Relaxed surfaces of N3Be3B (R3m)

Miller indices refer to the conventional cell with roughly a = 2.7 Å, c = 20.7 Å. A slab's termination, or an adsorbate's site, needn't be the most stable one. Unless it was free, the lattice is the bulk crystal's, which may come from another functional.

A (10-11) slab (5 B, 15 Be and 15 N atoms), relaxed in r2SCAN with the first 11 atoms held:
35
Lattice="2.7446 0 0 -1.3723 7.045 0 0 0 24.2706" pbc="T T F"
N 0 2.841 10.283
Be 0 1.143 10.475
Be 0 6.765 11.434
N 0 5.07 11.625
Be 0 3.054 11.854
N 0 0.591 12.132
B 1.372 4.688 12.466
N 1.372 3.108 12.645
Be 1.372 1.411 12.837
Be 1.372 7.032 13.795
N 1.372 5.338 13.987
Be 0 6.187 6.932
Be 0 3.025 7.163
N 0 4.62 7.161
N 0 0.022 7.349
Be 1.372 0.961 7.727
N 1.372 2.588 7.794
B 1.372 4.346 7.913
Be 1.372 6.592 9.051
N 1.372 4.869 9.374
Be 1.372 2.454 9.46
N 1.372 0.42 9.787
B 0 4.424 10.119
Be 1.372 3.333 14.21
N 1.372 0.864 14.542
B 0 4.946 14.788
N 0 3.399 15.032
Be 0 1.702 15.147
Be 1.372 0.316 16.24
N 0 5.632 16.362
Be 0 3.283 16.663
N 0 1.335 16.916
B 1.372 5.001 16.892
N 1.372 3.699 17.428
Be 1.372 2.032 17.534

A (11-20) slab (8 B, 24 Be and 24 N atoms), relaxed in r2SCAN:
56
Lattice="4.7538 0 0 1.5846 7.0003 0 0 0 23.0261" pbc="T T F"
Be 1.272 0.962 6.64
N 1.553 2.606 6.595
N 4.76 0.029 6.701
Be 4.711 2.947 6.68
Be 5.003 6.178 6.845
N 4.853 4.56 6.943
B 1.494 3.972 7.097
Be 4.008 0.818 7.937
Be 2.437 6.28 7.937
N 2.374 0.19 7.954
Be 2.37 2.16 7.996
N 3.938 2.504 8.017
N 2.414 4.587 8.15
B 3.953 4.091 8.204
Be 4.738 2.211 9.42
N 1.579 2.474 9.407
N 4.748 0.146 9.47
Be 1.596 0.766 9.474
B 1.568 4.061 9.481
N 4.756 4.582 9.518
Be 4.809 6.288 9.486
N 2.375 0.024 10.813
N 3.969 2.485 10.813
Be 2.373 2.595 10.808
B 3.995 4.071 10.814
N 2.37 4.53 10.826
Be 2.374 6.239 10.819
Be 3.944 0.802 10.882
Be 1.567 0.802 12.144
N 4.752 0.024 12.213
N 1.592 2.485 12.213
Be 4.75 2.595 12.218
B 1.618 4.071 12.212
N 4.747 4.53 12.2
Be 4.751 6.239 12.207
B 3.945 4.061 13.545
N 2.379 4.582 13.508
Be 2.433 6.288 13.541
N 2.371 0.146 13.557
Be 3.973 0.766 13.552
Be 2.362 2.211 13.606
N 3.956 2.474 13.619
B 1.576 4.091 14.822
N 4.79 4.587 14.877
Be 4.747 2.16 15.03
N 1.561 2.504 15.009
N 4.751 0.19 15.072
Be 1.631 0.818 15.089
Be 4.814 6.28 15.089
B 3.871 3.972 15.929
N 2.476 4.56 16.083
Be 2.626 6.178 16.181
N 2.383 0.029 16.325
Be 2.334 2.947 16.346
Be 3.648 0.962 16.386
N 3.93 2.606 16.431

A (10-14) slab (5 B, 15 Be and 15 N atoms), relaxed in r2SCAN with the first 14 atoms held:
35
Lattice="2.7446 0 0 0 7.6842 0 0 0 24.3578" pbc="T T F"
Be 1.372 3.29 10.415
B 0 5.033 10.496
Be 0 7.672 11.041
N 0 3.585 11.152
N 1.372 1.032 11.438
N 0 6.119 11.744
Be 0 2.028 11.856
Be 0 4.271 12.581
B 1.372 6.013 12.661
Be 1.372 0.968 13.206
N 1.372 4.565 13.317
N 0 2.013 13.603
N 1.372 7.099 13.909
Be 1.372 3.009 14.022
Be 0 5.766 6.883
N 1.372 6.765 7.114
N 0 4.324 7.567
Be 0 7.563 7.608
Be 0 2.801 8.117
B 1.372 4.266 8.373
N 1.372 2.587 8.845
Be 1.372 6.722 8.982
N 0 0.06 9.246
N 1.372 5.172 9.633
Be 1.372 1.093 9.675
B 0 6.978 14.837
Be 1.372 5.154 14.865
Be 0 1.986 15.424
N 0 5.549 15.607
N 1.372 3.086 15.724
N 0 0.426 15.946
Be 0 3.963 16.03
B 1.372 0.085 16.714
Be 0 6.239 17.303
N 1.372 6.826 17.692

A (11-26) slab (9 B, 27 Be and 27 N atoms), relaxed in r2SCAN with the first 24 atoms held:
63
Lattice="4.7538 0 0 1.5846 7.5191 0 0 0 25.6404" pbc="T T F"
N 4.754 1.244 10.642
N 5.546 6.34 11.166
Be 3.961 6.374 11.179
Be 4.754 2.832 11.265
N 1.585 3.565 11.552
B 3.961 0.301 11.747
Be 3.169 4.249 11.82
N 2.377 0.743 11.92
N 3.169 5.839 12.444
Be 2.377 2.331 12.542
Be 1.585 5.873 12.457
N 3.961 3.064 12.83
B 3.169 7.32 13.024
Be 0.792 3.748 13.098
N 4.754 0.243 13.198
N 5.546 5.339 13.722
Be 3.961 5.372 13.735
Be 4.754 1.83 13.82
N 1.585 2.563 14.107
B 5.546 6.819 14.302
Be 3.169 3.247 14.376
N 3.961 7.261 14.475
N 3.169 4.838 14.999
Be 1.585 4.871 15.012
Be 3.503 6.583 6.773
N 1.67 0.533 7.213
Be 4.813 0.754 7.475
N 4.009 5.425 7.64
Be 5.522 5.738 8.092
B 1.563 1.621 8.215
N 4.915 2.173 8.25
Be 4.019 7.116 8.527
N 5.609 7.358 8.517
Be 4.856 3.766 8.721
N 1.539 4.684 9.054
Be 3.143 5.188 9.109
B 4.008 1.3 9.281
N 2.46 1.768 9.393
Be 1.61 6.613 9.803
N 3.187 6.867 9.864
Be 2.381 3.374 9.991
N 3.951 4.071 10.216
B 1.566 0.77 10.505
Be 5.504 4.754 10.585
Be 2.427 1.369 15.165
N 3.988 2.188 15.419
B 3.153 6.318 15.52
Be 0.872 2.721 15.695
N 1.549 6.78 15.693
Be 3.92 3.902 16.201
N 5.496 4.322 16.325
Be 4.737 0.978 16.529
N 1.594 1.569 16.67
B 5.474 5.832 16.716
N 3.941 6.294 16.96
Be 2.415 0.374 17.354
Be 2.95 2.308 17.519
N 3.125 3.938 17.719
Be 1.517 4.219 17.716
B 3.042 5.362 17.742
N 3.771 0.993 18.005
N 1.637 5.818 18.125
Be 5.946 7.249 18.525
